Relaxed crystal structures

Mg8ZnN6 (C2/m), relaxed in r2SCAN:
{"group": "C2/m", "cell": {"a": 13.295, "b": 3.264, "c": 8.068, "beta": 100.67}, "sites": [["N", "4i", 0.6333, 0, 0.4866], ["N", "4i", 0.6945, 0, 0.1412], ["N", "4i", 0.969, 0, 0.1798], ["Mg", "4i", 0.1245, 0, 0.2788], ["Mg", "4i", 0.8288, 0, 0.0287], ["Mg", "4i", 0.793, 0, 0.3791], ["Mg", "4i", 0.4675, 0, 0.3347], ["Zn", "2b", 0, 0.5, 0]]}

Mg3N2 (C2/m), relaxed in r2SCAN:
{"group": "C2/m", "cell": {"a": 13.246, "b": 3.284, "c": 8.076, "beta": 100.73}, "sites": [["N", "4i", 0.6358, 0, 0.4873], ["N", "4i", 0.6896, 0, 0.1372], ["N", "4i", 0.9677, 0, 0.182], ["Mg", "4i", 0.1229, 0, 0.2812], ["Mg", "4i", 0.8277, 0, 0.0306], ["Mg", "4i", 0.7901, 0, 0.3782], ["Mg", "4i", 0.4647, 0, 0.3353], ["Mg", "2b", 0, 0.5, 0]]}

Mg8ZnN6 (P-1), relaxed in r2SCAN:
{"group": "P-1", "cell": {"a": 7.165, "b": 3.438, "c": 7.936, "alpha": 102.92, "beta": 99.94, "gamma": 92.63}, "sites": [["N", "2i", 0.2529, 0.4927, 0.4708], ["N", "2i", 0.4218, 0.8379, 0.1577], ["N", "2i", 0.9192, 0.8112, 0.1892], ["Mg", "2i", 0.2124, -0.0843, 0.3264], ["Mg", "2i", 0.6544, 0.7761, 0.0235], ["Mg", "2i", 0.5074, 0.4451, 0.3285], ["Mg", "2i", 0.9045, 0.3796, 0.3315], ["Zn", "1c", 0, 0.5, 0]]}
